Relaxed surfaces of ZrMoO4 (I41/amd)

Miller indices refer to the conventional cell with roughly a = 5.1 Å, c = 10.2 Å. A slab's termination, or an adsorbate's site, needn't be the most stable one. Unless it was free, the lattice is the bulk crystal's, which may come from another functional.

A (112) slab with H added as an adsorbate (1 H, 6 Mo, 24 O and 6 Zr atoms, net moment 13 μB), relaxed in r2SCAN+U with the first 12 atoms held:
37
Lattice="6.1452 0 0 0 7.0971 0 0 0 22.2785" pbc="T T F"
O 5.618 0.91 6.296
O 2.514 2.646 6.285
O 5.645 4.429 6.26
O 2.564 6.217 6.25
Zr 3.567 4.443 7
Zr 0.501 6.206 6.995
Mo 3.597 0.895 7.083
Mo 0.531 2.65 7.074
O 4.601 2.633 7.738
O 1.556 0.913 7.752
O 1.524 4.407 7.784
O 4.585 6.244 7.772
O 0.461 2.689 9.111
O 3.643 0.8 9.174
O 3.607 4.535 9.168
O 0.451 6.194 9.152
Mo 4.636 6.205 9.837
Zr 1.543 0.915 9.927
Zr 4.571 2.683 9.88
Mo 1.535 4.409 9.879
O 2.542 2.697 10.337
O 5.67 4.44 10.634
O 5.672 0.896 10.68
O 2.469 6.152 10.657
O 4.59 6.247 11.95
O 1.632 1.01 12.141
O 4.553 2.637 12.095
O 1.569 4.264 12.129
Mo 5.544 0.823 12.728
Zr 5.582 4.525 12.733
Zr 2.529 6.166 12.758
Mo 2.661 2.64 13.005
O 0.47 6.219 13.502
O 3.671 4.548 13.636
O 3.785 0.789 13.655
O 0.411 2.609 13.836
H 0.333 2.518 14.792

A (112) slab with H added as an adsorbate (1 H, 6 Mo, 24 O and 6 Zr atoms, net moment 13 μB), relaxed in r2SCAN+U with the first 12 atoms held:
37
Lattice="6.1452 0 0 0 7.0971 0 0 0 22.2785" pbc="T T F"
O 5.618 0.91 6.296
O 2.514 2.646 6.285
O 5.645 4.429 6.26
O 2.564 6.217 6.25
Zr 3.567 4.443 7
Zr 0.501 6.206 6.995
Mo 3.597 0.895 7.083
Mo 0.531 2.65 7.074
O 4.601 2.633 7.738
O 1.556 0.913 7.752
O 1.524 4.407 7.784
O 4.585 6.244 7.772
O 3.557 0.863 9.115
O 0.52 6.137 9.149
O 0.546 2.746 9.152
O 3.554 4.466 9.185
Zr 1.479 0.875 9.857
Zr 4.604 2.649 9.915
Mo 1.552 4.453 9.858
Mo 4.601 6.235 9.889
O 5.594 0.856 10.402
O 5.663 4.475 10.633
O 2.579 6.255 10.628
O 2.561 2.63 10.665
O 1.638 4.431 12.006
O 1.392 0.929 12.073
O 4.63 2.652 12.13
O 4.613 6.24 12.108
Mo 2.478 2.577 12.732
Zr 5.81 4.457 12.733
Zr 2.511 6.345 12.753
Mo 5.574 0.911 12.978
O 3.435 0.946 13.607
O 0.647 2.727 13.629
O 0.575 6.133 13.632
O 3.539 4.43 13.806
H 3.494 4.343 14.765

A (112) slab with H added as an adsorbate (1 H, 6 Mo, 24 O and 6 Zr atoms, net moment 13 μB), relaxed in r2SCAN+U with the first 12 atoms held:
37
Lattice="6.1452 0 0 0 7.0971 0 0 0 22.2785" pbc="T T F"
O 5.618 0.91 6.296
O 2.514 2.646 6.285
O 5.645 4.429 6.26
O 2.564 6.217 6.25
Zr 3.567 4.443 7
Zr 0.501 6.206 6.995
Mo 3.597 0.895 7.083
Mo 0.531 2.65 7.074
O 4.601 2.633 7.738
O 1.556 0.913 7.752
O 1.524 4.407 7.784
O 4.585 6.244 7.772
O 0.438 2.661 9.094
O 3.66 0.798 9.192
O 3.656 4.527 9.174
O 0.431 6.209 9.151
Zr 1.527 0.913 9.88
Zr 4.569 2.68 9.908
Mo 1.563 4.416 9.855
Mo 4.631 6.197 9.877
O 2.519 2.709 10.287
O 5.779 4.394 10.649
O 2.464 6.165 10.596
O 5.657 0.895 10.76
O 4.542 6.083 11.986
O 1.726 1.004 12.068
O 4.445 2.739 12.1
O 1.706 4.33 12.171
Zr 5.797 4.41 12.731
Zr 2.558 6.305 12.704
Mo 5.564 0.926 12.791
Mo 2.581 2.603 13.038
O 0.496 6.26 13.456
O 0.375 2.56 13.592
O 3.764 0.799 13.658
O 3.679 4.499 13.944
H 3.711 4.517 14.905

A (112) slab with H added as an adsorbate (1 H, 6 Mo, 24 O and 6 Zr atoms, net moment 13 μB), relaxed in r2SCAN+U with the first 12 atoms held:
37
Lattice="6.1452 0 0 0 7.0971 0 0 0 22.2785" pbc="T T F"
O 5.618 0.91 6.296
O 2.514 2.646 6.285
O 5.645 4.429 6.26
O 2.564 6.217 6.25
Zr 3.567 4.443 7
Zr 0.501 6.206 6.995
Mo 3.597 0.895 7.083
Mo 0.531 2.65 7.074
O 4.601 2.633 7.738
O 1.556 0.913 7.752
O 1.524 4.407 7.784
O 4.585 6.244 7.772
O 3.534 0.852 9.114
O 0.577 2.748 9.173
O 3.527 4.469 9.161
O 0.536 6.123 9.164
Zr 1.492 0.867 9.908
Zr 4.629 2.642 9.873
Mo 1.552 4.444 9.878
Mo 4.608 6.236 9.859
O 5.603 0.856 10.325
O 5.57 4.494 10.615
O 2.632 2.644 10.68
O 2.587 6.214 10.68
O 1.505 4.34 12.01
O 1.413 0.955 12.097
O 4.739 2.572 12.117
O 4.675 6.34 12.077
Mo 2.702 2.626 12.714
Zr 5.614 4.566 12.715
Zr 2.517 6.225 12.781
Mo 5.624 0.867 13.005
O 3.588 4.412 13.49
O 3.478 0.95 13.605
O 0.579 6.118 13.651
O 0.607 2.705 13.855
H 0.714 2.703 14.812

A (112) slab (6 Mo, 24 O and 6 Zr atoms, net moment 12 μB), relaxed in r2SCAN+U with the first 12 atoms held:
36
Lattice="6.1452 0 0 0 7.0971 0 0 0 22.2785" pbc="T T F"
O 5.618 0.91 6.296
O 2.514 2.646 6.285
O 5.645 4.429 6.26
O 2.564 6.217 6.25
Zr 3.567 4.443 7
Zr 0.501 6.206 6.995
Mo 3.597 0.895 7.083
Mo 0.531 2.65 7.074
O 4.601 2.633 7.738
O 1.556 0.913 7.752
O 1.524 4.407 7.784
O 4.585 6.244 7.772
O 0.51 2.683 9.14
O 3.604 0.86 9.16
O 3.577 4.472 9.17
O 0.481 6.183 9.162
Zr 1.528 0.857 9.894
Zr 4.606 2.695 9.883
Mo 1.528 4.445 9.889
Mo 4.606 6.203 9.888
O 5.625 0.865 10.641
O 2.528 2.694 10.615
O 5.656 4.463 10.616
O 2.553 6.175 10.605
O 1.547 0.921 12.041
O 4.57 2.639 12.023
O 1.557 4.4 12.014
O 4.602 6.237 11.986
Mo 5.597 0.898 12.707
Mo 2.538 2.66 12.692
Zr 5.63 4.441 12.784
Zr 2.568 6.204 12.774
O 3.633 0.902 13.499
O 0.51 2.639 13.477
O 3.577 4.433 13.536
O 0.482 6.222 13.507
